Relaxed structures from a DFT study of Ti(HI)NI2 adsorbed on N/Ti-terminated TiN(100)

They can include metastable forms and reference structures, such as a clean host or a free molecule. Learned potentials proposed many of the starting structures, and made any amorphous part.

A slab (HI3N49Ti49), relaxed in rev-vdW-DF2 with the first 48 atoms held:
102
Lattice="10.7848 0 0 -4.148 9.9552 0 0 0 25" pbc="T T F"
N 0.01 0 6
Ti 2.084 0.415 6
N 4.158 0.83 6
Ti 6.232 1.244 6
N 8.306 1.659 6
Ti -0.405 2.074 6
N 1.669 2.489 6
Ti 3.743 2.904 6
N 5.817 3.318 6
Ti 7.891 3.733 6
N -0.82 4.148 6
Ti 1.254 4.563 6
N 3.328 4.978 6
Ti 5.402 5.392 6
N 7.476 5.807 6
Ti -1.234 6.222 6
N 0.84 6.637 6
Ti 2.914 7.052 6
N 4.988 7.466 6
Ti 7.062 7.881 6
N -1.649 8.296 6
Ti 0.425 8.711 6
N 2.499 9.126 6
Ti 4.573 9.54 6
Ti 0.01 0 8.115
N 2.084 0.415 8.115
Ti 4.158 0.83 8.115
N 6.232 1.244 8.115
Ti 8.306 1.659 8.115
N -0.405 2.074 8.115
Ti 1.669 2.489 8.115
N 3.743 2.904 8.115
Ti 5.817 3.318 8.115
N 7.891 3.733 8.115
Ti -0.82 4.148 8.115
N 1.254 4.563 8.115
Ti 3.328 4.978 8.115
N 5.402 5.392 8.115
Ti 7.476 5.807 8.115
N -1.234 6.222 8.115
Ti 0.84 6.637 8.115
N 2.914 7.052 8.115
Ti 4.988 7.466 8.115
N 7.062 7.881 8.115
Ti -1.649 8.296 8.115
N 0.425 8.711 8.115
Ti 2.499 9.126 8.115
N 4.573 9.54 8.115
N 0.009 0.002 10.233
Ti 2.08 0.424 10.21
N 4.157 0.829 10.239
Ti 6.232 1.28 10.218
N 8.302 1.67 10.25
Ti -0.43 2.101 10.227
N 1.671 2.49 10.245
Ti 3.771 2.91 10.213
Ti 1.228 4.554 10.226
N 3.329 4.977 10.242
Ti 5.437 5.357 10.231
Ti -1.251 6.194 10.233
N 0.837 6.635 10.242
Ti 2.921 7.045 10.21
N 4.988 7.458 10.241
Ti 7.063 7.858 10.219
N -1.648 8.295 10.24
Ti 0.426 8.709 10.216
N 2.496 9.127 10.237
Ti 4.569 9.551 10.218
N 5.824 3.319 10.277
N -0.833 4.146 10.259
N 7.478 5.802 10.252
Ti 7.882 3.746 10.366
Ti 4.147 0.814 12.229
Ti 1.667 2.476 12.238
Ti 3.314 4.989 12.23
Ti 0.842 6.65 12.236
Ti 4.971 7.479 12.231
Ti -1.635 8.311 12.232
Ti 2.482 9.102 12.223
Ti -4.12 9.952 12.217
N 6.217 1.212 12.315
Ti 8.315 1.572 12.277
N -0.399 2.056 12.346
Ti -0.732 4.16 12.342
N 1.285 4.571 12.34
N 5.375 5.407 12.327
Ti 7.464 5.904 12.334
N 7.056 7.925 12.313
N 2.082 0.415 12.377
N 3.718 2.896 12.358
N -1.22 6.246 12.354
N 2.913 7.05 12.377
N 0.425 8.713 12.379
N 4.576 9.524 12.362
N 7.899 3.75 12.496
Ti 5.737 3.29 12.582
N 6.041 3.24 14.45
Ti 7.709 3.818 14.476
I 7.238 6.403 15.233
I -0.32 4.009 15.285
I 7.682 1.093 15.412
H 9.115 0.315 15.746

A slab (HI3N49Ti49), relaxed in rev-vdW-DF2 with the first 48 atoms held:
102
Lattice="10.7848 0 0 -4.148 9.9552 0 0 0 25" pbc="T T F"
N 0.01 0 6
Ti 2.084 0.415 6
N 4.158 0.83 6
Ti 6.232 1.244 6
N 8.306 1.659 6
Ti -0.405 2.074 6
N 1.669 2.489 6
Ti 3.743 2.904 6
N 5.817 3.318 6
Ti 7.891 3.733 6
N -0.82 4.148 6
Ti 1.254 4.563 6
N 3.328 4.978 6
Ti 5.402 5.392 6
N 7.476 5.807 6
Ti -1.234 6.222 6
N 0.84 6.637 6
Ti 2.914 7.052 6
N 4.988 7.466 6
Ti 7.062 7.881 6
N -1.649 8.296 6
Ti 0.425 8.711 6
N 2.499 9.126 6
Ti 4.573 9.54 6
Ti 0.01 0 8.115
N 2.084 0.415 8.115
Ti 4.158 0.83 8.115
N 6.232 1.244 8.115
Ti 8.306 1.659 8.115
N -0.405 2.074 8.115
Ti 1.669 2.489 8.115
N 3.743 2.904 8.115
Ti 5.817 3.318 8.115
N 7.891 3.733 8.115
Ti -0.82 4.148 8.115
N 1.254 4.563 8.115
Ti 3.328 4.978 8.115
N 5.402 5.392 8.115
Ti 7.476 5.807 8.115
N -1.234 6.222 8.115
Ti 0.84 6.637 8.115
N 2.914 7.052 8.115
Ti 4.988 7.466 8.115
N 7.062 7.881 8.115
Ti -1.649 8.296 8.115
N 0.425 8.711 8.115
Ti 2.499 9.126 8.115
N 4.573 9.54 8.115
N 0.014 0 10.242
Ti 2.112 0.445 10.226
Ti 6.189 1.259 10.225
N 8.303 1.657 10.239
Ti -0.378 2.084 10.221
Ti 7.875 3.731 10.224
N -0.818 4.147 10.238
Ti 1.276 4.535 10.226
Ti 5.399 5.374 10.228
N 7.477 5.807 10.239
Ti -1.234 6.212 10.208
N 0.838 6.637 10.237
Ti 2.92 7.038 10.222
N 4.988 7.464 10.236
Ti 7.055 7.876 10.217
N -1.652 8.297 10.241
Ti 0.421 8.746 10.208
N 2.497 9.128 10.238
Ti 4.564 9.538 10.209
N 4.156 0.835 10.276
N 1.68 2.489 10.257
N 5.81 3.316 10.257
N 3.332 4.965 10.254
Ti 3.744 2.887 10.372
Ti 8.326 1.645 12.224
Ti -0.831 4.159 12.231
Ti 7.484 5.824 12.234
Ti 0.819 6.634 12.216
Ti 4.999 7.475 12.234
Ti -1.665 8.282 12.229
Ti 2.517 9.118 12.224
Ti 6.636 9.935 12.23
N 2.054 0.384 12.325
N 6.268 1.231 12.323
N -0.433 2.063 12.338
Ti 1.583 2.486 12.336
Ti 5.904 3.346 12.328
N 7.922 3.737 12.34
Ti 3.322 5.062 12.281
N 5.412 5.411 12.349
N 2.905 7.071 12.348
N 0.427 8.675 12.349
N 1.248 4.584 12.354
N -1.234 6.223 12.376
N 7.063 7.881 12.379
N 4.572 9.539 12.376
Ti 4.175 0.732 12.536
N 3.745 2.912 12.534
N 4.133 0.935 14.415
Ti 3.795 2.614 14.515
I 1.184 2.57 15.306
I 6.257 3.528 15.33
H 2.318 6.906 15.408
I 3.696 5.999 15.489

A slab (HI3N49Ti49), relaxed in rev-vdW-DF2 with the first 48 atoms held:
102
Lattice="10.7848 0 0 -4.148 9.9552 0 0 0 25" pbc="T T F"
N 0.01 0 6
Ti 2.084 0.415 6
N 4.158 0.83 6
Ti 6.232 1.244 6
N 8.306 1.659 6
Ti -0.405 2.074 6
N 1.669 2.489 6
Ti 3.743 2.904 6
N 5.817 3.318 6
Ti 7.891 3.733 6
N -0.82 4.148 6
Ti 1.254 4.563 6
N 3.328 4.978 6
Ti 5.402 5.392 6
N 7.476 5.807 6
Ti -1.234 6.222 6
N 0.84 6.637 6
Ti 2.914 7.052 6
N 4.988 7.466 6
Ti 7.062 7.881 6
N -1.649 8.296 6
Ti 0.425 8.711 6
N 2.499 9.126 6
Ti 4.573 9.54 6
Ti 0.01 0 8.115
N 2.084 0.415 8.115
Ti 4.158 0.83 8.115
N 6.232 1.244 8.115
Ti 8.306 1.659 8.115
N -0.405 2.074 8.115
Ti 1.669 2.489 8.115
N 3.743 2.904 8.115
Ti 5.817 3.318 8.115
N 7.891 3.733 8.115
Ti -0.82 4.148 8.115
N 1.254 4.563 8.115
Ti 3.328 4.978 8.115
N 5.402 5.392 8.115
Ti 7.476 5.807 8.115
N -1.234 6.222 8.115
Ti 0.84 6.637 8.115
N 2.914 7.052 8.115
Ti 4.988 7.466 8.115
N 7.062 7.881 8.115
Ti -1.649 8.296 8.115
N 0.425 8.711 8.115
Ti 2.499 9.126 8.115
N 4.573 9.54 8.115
Ti 2.095 0.415 10.218
Ti -0.427 2.066 10.219
N 1.671 2.489 10.233
Ti 3.777 2.891 10.227
Ti 7.872 3.707 10.233
N -0.821 4.149 10.24
Ti 1.265 4.564 10.21
N 3.329 4.979 10.245
Ti 5.404 5.364 10.226
N 7.476 5.804 10.242
Ti -1.237 6.222 10.216
N 0.84 6.635 10.239
Ti 2.909 7.08 10.213
N 4.987 7.467 10.242
Ti 7.053 7.886 10.21
N -1.647 8.294 10.237
Ti 0.458 8.725 10.218
Ti 4.527 9.559 10.231
N -4.146 9.953 10.241
N 4.169 0.83 10.25
N 8.301 1.658 10.252
N 5.821 3.305 10.259
N 2.497 9.132 10.277
Ti 6.247 1.241 10.366
Ti 1.659 2.504 12.217
Ti -0.811 4.168 12.232
Ti 3.318 4.971 12.238
Ti 7.488 5.815 12.236
Ti 0.829 6.621 12.229
Ti 5.003 7.457 12.23
Ti -1.664 8.272 12.224
Ti -4.12 9.945 12.231
Ti 4.074 0.804 12.277
Ti 8.399 1.685 12.335
N -0.362 2.086 12.313
N 3.724 2.901 12.346
Ti 5.795 3.404 12.342
N 5.398 5.424 12.34
N 0.4 8.685 12.314
N 4.596 9.521 12.327
N 2.067 0.412 12.361
N 7.908 3.755 12.355
N 1.255 4.561 12.377
N -1.233 6.223 12.379
N 2.917 7.025 12.359
N 7.06 7.88 12.377
N 6.244 1.258 12.496
Ti 2.504 9.041 12.582
N 2.342 9.302 14.45
Ti 6.381 1.108 14.476
I 8.948 1.666 15.235
I 5.496 3.724 15.285
I 3.872 0.031 15.41
H 2.595 1.048 15.744

A slab (HI3N49Ti49), relaxed in rev-vdW-DF2 with the first 48 atoms held:
102
Lattice="10.7848 0 0 -4.148 9.9552 0 0 0 25" pbc="T T F"
N 0.01 0 6
Ti 2.084 0.415 6
N 4.158 0.83 6
Ti 6.232 1.244 6
N 8.306 1.659 6
Ti -0.405 2.074 6
N 1.669 2.489 6
Ti 3.743 2.904 6
N 5.817 3.318 6
Ti 7.891 3.733 6
N -0.82 4.148 6
Ti 1.254 4.563 6
N 3.328 4.978 6
Ti 5.402 5.392 6
N 7.476 5.807 6
Ti -1.234 6.222 6
N 0.84 6.637 6
Ti 2.914 7.052 6
N 4.988 7.466 6
Ti 7.062 7.881 6
N -1.649 8.296 6
Ti 0.425 8.711 6
N 2.499 9.126 6
Ti 4.573 9.54 6
Ti 0.01 0 8.115
N 2.084 0.415 8.115
Ti 4.158 0.83 8.115
N 6.232 1.244 8.115
Ti 8.306 1.659 8.115
N -0.405 2.074 8.115
Ti 1.669 2.489 8.115
N 3.743 2.904 8.115
Ti 5.817 3.318 8.115
N 7.891 3.733 8.115
Ti -0.82 4.148 8.115
N 1.254 4.563 8.115
Ti 3.328 4.978 8.115
N 5.402 5.392 8.115
Ti 7.476 5.807 8.115
N -1.234 6.222 8.115
Ti 0.84 6.637 8.115
N 2.914 7.052 8.115
Ti 4.988 7.466 8.115
N 7.062 7.881 8.115
Ti -1.649 8.296 8.115
N 0.425 8.711 8.115
Ti 2.499 9.126 8.115
N 4.573 9.54 8.115
Ti 2.079 0.417 10.218
N 4.162 0.829 10.242
Ti 6.259 1.21 10.227
Ti -0.421 2.071 10.221
N 1.668 2.488 10.237
Ti 3.745 2.893 10.209
N 5.817 3.315 10.241
Ti 7.895 3.721 10.222
N -0.82 4.15 10.238
Ti 1.251 4.557 10.216
N 3.326 4.981 10.241
Ti 5.401 5.42 10.219
N 7.475 5.807 10.237
Ti -1.244 6.217 10.212
N 0.842 6.636 10.242
Ti 2.932 7.09 10.227
Ti 7.029 7.882 10.218
N -1.646 8.295 10.24
Ti 0.462 8.723 10.213
N 8.305 1.653 10.256
N 4.984 7.476 10.254
N 2.503 9.126 10.28
N -4.148 9.954 10.254
Ti 4.549 9.533 10.363
Ti 0.078 0.016 12.248
Ti 4.144 0.842 12.233
Ti 1.672 2.502 12.228
Ti 5.8 3.33 12.223
Ti -0.809 4.158 12.236
Ti 3.316 4.962 12.228
Ti 7.488 5.804 12.23
Ti 0.834 6.62 12.231
Ti -1.645 8.282 12.223
N 6.207 1.273 12.33
Ti 8.304 1.738 12.33
N -0.384 2.084 12.341
N 7.882 3.761 12.332
N 5.402 5.364 12.328
N 2.899 7.013 12.331
Ti 5.015 7.396 12.336
N 7.084 7.886 12.334
N 0.392 8.702 12.35
N 2.087 0.416 12.385
N 3.742 2.904 12.374
N 1.255 4.563 12.378
N -1.234 6.224 12.377
Ti 2.416 9.109 12.536
N 4.591 9.547 12.557
N 2.594 9.144 14.427
Ti 4.262 9.48 14.579
I 5.408 7.071 15.246
I 8.549 2.207 15.257
I 3.867 9.665 17.867
H 3.837 8.138 18.454
